Relaxed structures from a DFT study of these cases:
- H2 adsorbed on bare Ru(10-10)
- the reaction H2 → H* + H* on bare Ru(10-10)

They can include metastable forms and reference structures, such as a clean host or a free molecule. Learned potentials proposed many of the starting structures, and made any amorphous part.

A slab (Ru64), relaxed in r2SCAN+rVV10 with the first 32 atoms held:
64
Lattice="10.788 0 0 -5.394 8.5036 0 0 0 22.5" pbc="T T F"
Ru 0 1.063 6
Ru 2.697 1.063 6
Ru 5.394 1.063 6
Ru 8.091 1.063 6
Ru -2.697 5.315 6
Ru 0 5.315 6
Ru 2.697 5.315 6
Ru 5.394 5.315 6
Ru -1.349 3.189 6.779
Ru 1.349 3.189 6.779
Ru 4.046 3.189 6.779
Ru 6.743 3.189 6.779
Ru -4.045 7.441 6.779
Ru -1.348 7.441 6.779
Ru 1.349 7.441 6.779
Ru 4.046 7.441 6.779
Ru 1.349 1.063 8.336
Ru 4.045 1.063 8.336
Ru 6.743 1.063 8.336
Ru 9.44 1.063 8.336
Ru -1.349 5.315 8.336
Ru 1.349 5.315 8.336
Ru 4.046 5.315 8.336
Ru 6.743 5.315 8.336
Ru 0 3.189 9.114
Ru 2.697 3.189 9.114
Ru 5.394 3.189 9.114
Ru 8.091 3.189 9.114
Ru -2.697 7.441 9.114
Ru 0 7.441 9.114
Ru 2.697 7.441 9.114
Ru 5.394 7.441 9.114
Ru 0 1.062 10.698
Ru 2.697 1.064 10.699
Ru 5.394 1.063 10.699
Ru 8.091 1.063 10.699
Ru -2.697 5.315 10.699
Ru 0 5.314 10.699
Ru 2.697 5.315 10.699
Ru 5.394 5.314 10.698
Ru -1.348 3.189 11.468
Ru 1.349 3.189 11.469
Ru 4.046 3.189 11.469
Ru 6.743 3.189 11.469
Ru -4.046 7.441 11.469
Ru -1.349 7.441 11.468
Ru 1.349 7.441 11.469
Ru 4.045 7.441 11.469
Ru 1.349 1.063 13.011
Ru 4.045 1.063 13.011
Ru 6.742 1.063 13.011
Ru 9.439 1.063 13.01
Ru -1.348 5.315 13.011
Ru 1.349 5.315 13.011
Ru 4.046 5.315 13.01
Ru 6.742 5.315 13.011
Ru 0 3.188 13.693
Ru 2.697 3.189 13.694
Ru 5.394 3.187 13.693
Ru 8.091 3.19 13.694
Ru -2.698 7.441 13.693
Ru 0.001 7.44 13.693
Ru 2.697 7.442 13.694
Ru 5.394 7.44 13.694

A slab (H2Ru64, net moment 1 μB), relaxed in r2SCAN+rVV10 with the first 32 atoms held:
66
Lattice="10.788 0 0 -5.394 8.5036 0 0 0 22.5" pbc="T T F"
Ru 0 1.063 6
Ru 2.697 1.063 6
Ru 5.394 1.063 6
Ru 8.091 1.063 6
Ru -2.697 5.315 6
Ru 0 5.315 6
Ru 2.697 5.315 6
Ru 5.394 5.315 6
Ru -1.348 3.189 6.779
Ru 1.348 3.189 6.779
Ru 4.045 3.189 6.779
Ru 6.743 3.189 6.779
Ru -4.045 7.441 6.779
Ru -1.348 7.441 6.779
Ru 1.348 7.441 6.779
Ru 4.045 7.441 6.779
Ru 1.348 1.063 8.336
Ru 4.045 1.063 8.336
Ru 6.743 1.063 8.336
Ru 9.44 1.063 8.336
Ru -1.348 5.315 8.336
Ru 1.348 5.315 8.336
Ru 4.045 5.315 8.336
Ru 6.743 5.315 8.336
Ru 0 3.189 9.114
Ru 2.697 3.189 9.114
Ru 5.394 3.189 9.114
Ru 8.091 3.189 9.114
Ru -2.697 7.441 9.114
Ru 0 7.441 9.114
Ru 2.697 7.441 9.114
Ru 5.394 7.441 9.114
Ru 0 1.05 10.7
Ru 2.697 1.066 10.702
Ru 5.394 1.059 10.701
Ru 8.091 1.066 10.702
Ru -2.697 5.312 10.702
Ru 0 5.319 10.701
Ru 2.697 5.312 10.702
Ru 5.394 5.329 10.7
Ru -1.345 3.188 11.467
Ru 1.345 3.188 11.467
Ru 4.049 3.19 11.466
Ru 6.739 3.189 11.466
Ru -4.026 7.441 11.452
Ru -1.355 7.441 11.481
Ru 1.355 7.441 11.481
Ru 4.025 7.44 11.453
Ru 1.351 1.058 13.008
Ru 4.048 1.066 13.01
Ru 6.741 1.066 13.01
Ru 9.437 1.058 13.008
Ru -1.347 5.312 13.01
Ru 1.347 5.312 13.01
Ru 4.043 5.319 13.007
Ru 6.745 5.319 13.007
Ru 0 3.19 13.691
Ru 2.697 3.189 13.686
Ru 5.394 3.188 13.69
Ru 8.091 3.189 13.686
Ru -2.689 7.441 13.703
Ru 0 7.441 13.693
Ru 2.69 7.441 13.703
Ru 5.394 7.44 13.765
H 4.929 7.441 15.418
H 5.862 7.445 15.417

A slab (H2Ru64, net moment 1.3 μB), relaxed in r2SCAN+rVV10 with the first 32 atoms held:
66
Lattice="10.788 0 0 -5.394 8.5036 0 0 0 22.5" pbc="T T F"
Ru 0 1.063 6
Ru 2.697 1.063 6
Ru 5.394 1.063 6
Ru 8.091 1.063 6
Ru -2.697 5.315 6
Ru 0 5.315 6
Ru 2.697 5.315 6
Ru 5.394 5.315 6
Ru -1.348 3.189 6.779
Ru 1.348 3.189 6.779
Ru 4.045 3.189 6.779
Ru 6.743 3.189 6.779
Ru -4.045 7.441 6.779
Ru -1.348 7.441 6.779
Ru 1.348 7.441 6.779
Ru 4.045 7.441 6.779
Ru 1.348 1.063 8.336
Ru 4.045 1.063 8.336
Ru 6.743 1.063 8.336
Ru 9.44 1.063 8.336
Ru -1.348 5.315 8.336
Ru 1.348 5.315 8.336
Ru 4.045 5.315 8.336
Ru 6.743 5.315 8.336
Ru 0 3.189 9.114
Ru 2.697 3.189 9.114
Ru 5.394 3.189 9.114
Ru 8.091 3.189 9.114
Ru -2.697 7.441 9.114
Ru 0 7.441 9.114
Ru 2.697 7.441 9.114
Ru 5.394 7.441 9.114
Ru 0 1.055 10.703
Ru 2.694 1.065 10.704
Ru 5.394 1.059 10.7
Ru 8.094 1.065 10.705
Ru -2.7 5.313 10.704
Ru 0 5.319 10.7
Ru 2.7 5.313 10.704
Ru 5.394 5.323 10.703
Ru -1.347 3.189 11.466
Ru 1.347 3.189 11.465
Ru 4.047 3.189 11.465
Ru 6.741 3.189 11.466
Ru -4.033 7.441 11.467
Ru -1.357 7.441 11.477
Ru 1.357 7.441 11.477
Ru 4.033 7.44 11.467
Ru 1.357 1.074 13.009
Ru 4.048 1.066 13.011
Ru 6.74 1.066 13.011
Ru 9.432 1.073 13.009
Ru -1.346 5.312 13.011
Ru 1.346 5.312 13.011
Ru 4.037 5.304 13.009
Ru 6.75 5.305 13.009
Ru 0 3.188 13.687
Ru 2.697 3.189 13.691
Ru 5.394 3.19 13.687
Ru 8.091 3.189 13.691
Ru -2.684 7.441 13.69
Ru 0 7.441 13.694
Ru 2.684 7.441 13.69
Ru 5.394 7.441 13.724
H 5.377 6.96 15.342
H 5.403 7.921 15.342

A slab (H2Ru64, net moment 1.3 μB), relaxed in r2SCAN+rVV10 with the first 32 atoms held:
66
Lattice="10.788 0 0 -5.394 8.5036 0 0 0 22.5" pbc="T T F"
Ru 0 1.063 6
Ru 2.697 1.063 6
Ru 5.394 1.063 6
Ru 8.091 1.063 6
Ru -2.697 5.315 6
Ru 0 5.315 6
Ru 2.697 5.315 6
Ru 5.394 5.315 6
Ru -1.348 3.189 6.779
Ru 1.348 3.189 6.779
Ru 4.045 3.189 6.779
Ru 6.743 3.189 6.779
Ru -4.045 7.441 6.779
Ru -1.348 7.441 6.779
Ru 1.348 7.441 6.779
Ru 4.045 7.441 6.779
Ru 1.348 1.063 8.336
Ru 4.045 1.063 8.336
Ru 6.743 1.063 8.336
Ru 9.44 1.063 8.336
Ru -1.348 5.315 8.336
Ru 1.348 5.315 8.336
Ru 4.045 5.315 8.336
Ru 6.743 5.315 8.336
Ru 0 3.189 9.114
Ru 2.697 3.189 9.114
Ru 5.394 3.189 9.114
Ru 8.091 3.189 9.114
Ru -2.697 7.441 9.114
Ru 0 7.441 9.114
Ru 2.697 7.441 9.114
Ru 5.394 7.441 9.114
Ru -0.003 1.065 10.704
Ru 2.697 1.059 10.7
Ru 5.397 1.065 10.705
Ru 8.091 1.055 10.703
Ru -2.697 5.319 10.7
Ru 0.003 5.313 10.704
Ru 2.697 5.323 10.703
Ru 5.391 5.313 10.704
Ru -1.35 3.189 11.465
Ru 1.35 3.189 11.465
Ru 4.044 3.189 11.465
Ru 6.744 3.189 11.465
Ru -4.053 7.441 11.477
Ru -1.341 7.441 11.477
Ru 1.336 7.441 11.467
Ru 4.058 7.441 11.467
Ru 1.351 1.066 13.011
Ru 4.043 1.066 13.011
Ru 6.735 1.074 13.009
Ru 9.447 1.074 13.009
Ru -1.351 5.312 13.011
Ru 1.341 5.304 13.009
Ru 4.053 5.304 13.009
Ru 6.745 5.312 13.011
Ru 0 3.189 13.691
Ru 2.697 3.189 13.687
Ru 5.394 3.189 13.691
Ru 8.091 3.188 13.687
Ru -2.697 7.441 13.695
Ru -0.013 7.441 13.69
Ru 2.697 7.44 13.723
Ru 5.407 7.441 13.69
H 2.702 6.964 15.347
H 2.694 7.916 15.347

A slab (H2Ru64, net moment 1 μB), relaxed in r2SCAN+rVV10 with the first 32 atoms held:
66
Lattice="10.788 0 0 -5.394 8.5036 0 0 0 22.5" pbc="T T F"
Ru 0 1.063 6
Ru 2.697 1.063 6
Ru 5.394 1.063 6
Ru 8.091 1.063 6
Ru -2.697 5.315 6
Ru 0 5.315 6
Ru 2.697 5.315 6
Ru 5.394 5.315 6
Ru -1.348 3.189 6.779
Ru 1.348 3.189 6.779
Ru 4.045 3.189 6.779
Ru 6.743 3.189 6.779
Ru -4.045 7.441 6.779
Ru -1.348 7.441 6.779
Ru 1.348 7.441 6.779
Ru 4.045 7.441 6.779
Ru 1.348 1.063 8.336
Ru 4.045 1.063 8.336
Ru 6.743 1.063 8.336
Ru 9.44 1.063 8.336
Ru -1.348 5.315 8.336
Ru 1.348 5.315 8.336
Ru 4.045 5.315 8.336
Ru 6.743 5.315 8.336
Ru 0 3.189 9.114
Ru 2.697 3.189 9.114
Ru 5.394 3.189 9.114
Ru 8.091 3.189 9.114
Ru -2.697 7.441 9.114
Ru 0 7.441 9.114
Ru 2.697 7.441 9.114
Ru 5.394 7.441 9.114
Ru 2.697 1.049 10.701
Ru 0 1.066 10.702
Ru 5.394 1.066 10.702
Ru 8.091 1.059 10.701
Ru -2.697 5.329 10.7
Ru 0 5.312 10.702
Ru 2.697 5.319 10.701
Ru 5.394 5.312 10.702
Ru -1.352 3.19 11.467
Ru 1.352 3.188 11.467
Ru 4.042 3.188 11.468
Ru 6.745 3.19 11.467
Ru -4.066 7.441 11.452
Ru -1.329 7.441 11.452
Ru 1.341 7.441 11.481
Ru 4.052 7.441 11.481
Ru 1.345 1.058 13.008
Ru 4.048 1.057 13.008
Ru 6.744 1.066 13.01
Ru 9.438 1.066 13.01
Ru -1.345 5.32 13.007
Ru 1.35 5.313 13.01
Ru 4.044 5.313 13.01
Ru 6.74 5.321 13.007
Ru 0 3.189 13.686
Ru 2.697 3.19 13.688
Ru 5.394 3.19 13.685
Ru 8.091 3.189 13.69
Ru 0.007 7.442 13.704
Ru 2.697 7.441 13.693
Ru 5.385 7.442 13.704
Ru -2.696 7.439 13.765
H -3.172 7.437 15.415
H -2.24 7.428 15.421

A slab (H2Ru64, net moment 1 μB), relaxed in r2SCAN+rVV10 with the first 32 atoms held:
66
Lattice="10.788 0 0 -5.394 8.5036 0 0 0 22.5" pbc="T T F"
Ru 0 1.063 6
Ru 2.697 1.063 6
Ru 5.394 1.063 6
Ru 8.091 1.063 6
Ru -2.697 5.315 6
Ru 0 5.315 6
Ru 2.697 5.315 6
Ru 5.394 5.315 6
Ru -1.348 3.189 6.779
Ru 1.348 3.189 6.779
Ru 4.045 3.189 6.779
Ru 6.743 3.189 6.779
Ru -4.045 7.441 6.779
Ru -1.348 7.441 6.779
Ru 1.348 7.441 6.779
Ru 4.045 7.441 6.779
Ru 1.348 1.063 8.336
Ru 4.045 1.063 8.336
Ru 6.743 1.063 8.336
Ru 9.44 1.063 8.336
Ru -1.348 5.315 8.336
Ru 1.348 5.315 8.336
Ru 4.045 5.315 8.336
Ru 6.743 5.315 8.336
Ru 0 3.189 9.114
Ru 2.697 3.189 9.114
Ru 5.394 3.189 9.114
Ru 8.091 3.189 9.114
Ru -2.697 7.441 9.114
Ru 0 7.441 9.114
Ru 2.697 7.441 9.114
Ru 5.394 7.441 9.114
Ru -0.001 1.061 10.702
Ru 2.697 1.077 10.7
Ru 5.394 1.061 10.702
Ru 8.09 1.067 10.701
Ru -2.697 5.311 10.701
Ru 0 5.318 10.702
Ru 2.697 5.301 10.701
Ru 5.394 5.318 10.702
Ru -1.342 3.189 11.481
Ru 1.328 3.188 11.453
Ru 4.066 3.19 11.452
Ru 6.736 3.189 11.481
Ru -4.042 7.441 11.466
Ru -1.352 7.442 11.467
Ru 1.351 7.44 11.467
Ru 4.042 7.441 11.466
Ru 1.344 1.067 13.007
Ru 4.047 1.07 13.008
Ru 6.743 1.061 13.009
Ru 9.437 1.061 13.009
Ru -1.35 5.317 13.01
Ru 1.348 5.308 13.008
Ru 4.049 5.311 13.007
Ru 6.744 5.318 13.009
Ru -0.008 3.189 13.704
Ru 5.402 3.19 13.704
Ru 8.09 3.189 13.694
Ru -2.697 7.44 13.69
Ru 0 7.442 13.685
Ru 2.696 7.442 13.688
Ru 5.394 7.442 13.685
Ru 2.697 3.187 13.766
H 2.235 3.163 15.417
H 3.171 3.197 15.414

A slab (H2Ru64), relaxed in r2SCAN+rVV10 with the first 32 atoms held:
66
Lattice="10.788 0 0 -5.394 8.5036 0 0 0 22.5" pbc="T T F"
Ru 0 1.063 6
Ru 2.697 1.063 6
Ru 5.394 1.063 6
Ru 8.091 1.063 6
Ru -2.697 5.315 6
Ru 0 5.315 6
Ru 2.697 5.315 6
Ru 5.394 5.315 6
Ru -1.348 3.189 6.779
Ru 1.348 3.189 6.779
Ru 4.045 3.189 6.779
Ru 6.743 3.189 6.779
Ru -4.045 7.441 6.779
Ru -1.348 7.441 6.779
Ru 1.348 7.441 6.779
Ru 4.045 7.441 6.779
Ru 1.348 1.063 8.336
Ru 4.045 1.063 8.336
Ru 6.743 1.063 8.336
Ru 9.44 1.063 8.336
Ru -1.348 5.315 8.336
Ru 1.348 5.315 8.336
Ru 4.045 5.315 8.336
Ru 6.743 5.315 8.336
Ru 0 3.189 9.114
Ru 2.697 3.189 9.114
Ru 5.394 3.189 9.114
Ru 8.091 3.189 9.114
Ru -2.697 7.441 9.114
Ru 0 7.441 9.114
Ru 2.697 7.441 9.114
Ru 5.394 7.441 9.114
Ru -0.007 1.066 10.7
Ru 2.704 1.066 10.699
Ru 5.395 1.066 10.696
Ru 8.09 1.066 10.696
Ru -2.698 5.312 10.696
Ru -0.007 5.312 10.7
Ru 2.704 5.312 10.699
Ru 5.395 5.312 10.696
Ru -1.34 3.189 11.461
Ru 1.349 3.189 11.466
Ru 4.037 3.189 11.462
Ru 6.743 3.189 11.49
Ru -4.045 7.44 11.465
Ru -1.348 7.441 11.467
Ru 1.349 7.442 11.465
Ru 4.046 7.441 11.467
Ru 6.742 1.044 13.009
Ru 1.348 1.062 13.006
Ru 4.037 1.072 13.002
Ru 9.448 1.072 13.002
Ru -1.339 5.306 13.002
Ru 1.348 5.316 13.006
Ru 4.037 5.306 13.002
Ru 6.742 5.334 13.01
Ru 0.013 3.189 13.693
Ru 2.684 3.189 13.694
Ru 5.399 3.189 13.738
Ru 8.082 3.189 13.741
Ru -0.007 7.428 13.691
Ru 2.705 7.427 13.692
Ru -2.689 7.454 13.691
Ru 5.387 7.453 13.691
H 6.751 2.096 14.555
H 6.751 4.282 14.555

A slab (H2Ru64, net moment 0.2 μB), relaxed in r2SCAN+rVV10 with the first 32 atoms held:
66
Lattice="10.788 0 0 -5.394 8.5036 0 0 0 22.5" pbc="T T F"
Ru 0 1.063 6
Ru 2.697 1.063 6
Ru 5.394 1.063 6
Ru 8.091 1.063 6
Ru -2.697 5.315 6
Ru 0 5.315 6
Ru 2.697 5.315 6
Ru 5.394 5.315 6
Ru -1.348 3.189 6.779
Ru 1.348 3.189 6.779
Ru 4.045 3.189 6.779
Ru 6.743 3.189 6.779
Ru -4.045 7.441 6.779
Ru -1.348 7.441 6.779
Ru 1.348 7.441 6.779
Ru 4.045 7.441 6.779
Ru 1.348 1.063 8.336
Ru 4.045 1.063 8.336
Ru 6.743 1.063 8.336
Ru 9.44 1.063 8.336
Ru -1.348 5.315 8.336
Ru 1.348 5.315 8.336
Ru 4.045 5.315 8.336
Ru 6.743 5.315 8.336
Ru 0 3.189 9.114
Ru 2.697 3.189 9.114
Ru 5.394 3.189 9.114
Ru 8.091 3.189 9.114
Ru -2.697 7.441 9.114
Ru 0 7.441 9.114
Ru 2.697 7.441 9.114
Ru 5.394 7.441 9.114
Ru 0 1.067 10.697
Ru 2.697 1.073 10.698
Ru 5.394 1.065 10.697
Ru 8.091 1.06 10.696
Ru -2.698 5.316 10.701
Ru 0.003 5.311 10.701
Ru 2.697 5.309 10.7
Ru 5.392 5.313 10.7
Ru -1.361 3.187 11.453
Ru 1.338 3.188 11.47
Ru 4.058 3.19 11.464
Ru 6.753 3.187 11.456
Ru -4.045 7.442 11.469
Ru -1.35 7.442 11.47
Ru 1.347 7.436 11.471
Ru 4.046 7.435 11.473
Ru 1.347 1.067 13.003
Ru 4.045 1.07 13.003
Ru 6.744 1.07 13.001
Ru 9.439 1.072 13.002
Ru -1.35 5.309 13.007
Ru 1.343 5.32 13.01
Ru 4.049 5.318 13.015
Ru 6.746 5.311 13.007
Ru 0.006 3.181 13.719
Ru 2.689 3.163 13.749
Ru 5.397 3.175 13.717
Ru 8.09 3.196 13.691
Ru -2.696 7.437 13.685
Ru -0.004 7.445 13.688
Ru 5.398 7.446 13.689
Ru 2.696 7.453 13.689
H 4.038 4.022 14.65
H 1.353 3.86 14.756

A slab (H2Ru64, net moment 1 μB), relaxed in r2SCAN+rVV10 with the first 32 atoms held:
66
Lattice="10.788 0 0 -5.394 8.5036 0 0 0 22.5" pbc="T T F"
Ru 0 1.063 6
Ru 2.697 1.063 6
Ru 5.394 1.063 6
Ru 8.091 1.063 6
Ru -2.697 5.315 6
Ru 0 5.315 6
Ru 2.697 5.315 6
Ru 5.394 5.315 6
Ru -1.349 3.189 6.779
Ru 1.349 3.189 6.779
Ru 4.046 3.189 6.779
Ru 6.743 3.189 6.779
Ru -4.045 7.441 6.779
Ru -1.348 7.441 6.779
Ru 1.349 7.441 6.779
Ru 4.046 7.441 6.779
Ru 1.349 1.063 8.336
Ru 4.045 1.063 8.336
Ru 6.743 1.063 8.336
Ru 9.44 1.063 8.336
Ru -1.349 5.315 8.336
Ru 1.349 5.315 8.336
Ru 4.046 5.315 8.336
Ru 6.743 5.315 8.336
Ru 0 3.189 9.114
Ru 2.697 3.189 9.114
Ru 5.394 3.189 9.114
Ru 8.091 3.189 9.114
Ru -2.697 7.441 9.114
Ru 0 7.441 9.114
Ru 2.697 7.441 9.114
Ru 5.394 7.441 9.114
Ru 0 1.06 10.702
Ru 2.697 1.077 10.7
Ru 5.394 1.06 10.702
Ru 8.091 1.067 10.701
Ru -2.697 5.311 10.701
Ru 0 5.318 10.702
Ru 2.697 5.301 10.7
Ru 5.394 5.318 10.702
Ru -1.341 3.189 11.481
Ru 1.329 3.189 11.451
Ru 4.066 3.188 11.453
Ru 6.737 3.189 11.48
Ru -4.042 7.441 11.466
Ru -1.352 7.441 11.467
Ru 1.352 7.44 11.467
Ru 4.042 7.44 11.466
Ru 1.345 1.067 13.007
Ru 4.047 1.069 13.008
Ru 6.745 1.061 13.009
Ru 9.438 1.06 13.01
Ru -1.351 5.317 13.009
Ru 1.345 5.31 13.006
Ru 4.047 5.31 13.008
Ru 6.744 5.317 13.01
Ru -0.008 3.19 13.703
Ru 5.402 3.188 13.703
Ru 8.092 3.189 13.693
Ru -2.697 7.44 13.691
Ru 0 7.441 13.685
Ru 2.697 7.441 13.69
Ru 5.394 7.44 13.686
Ru 2.698 3.188 13.765
H 2.225 3.177 15.417
H 3.154 3.205 15.422
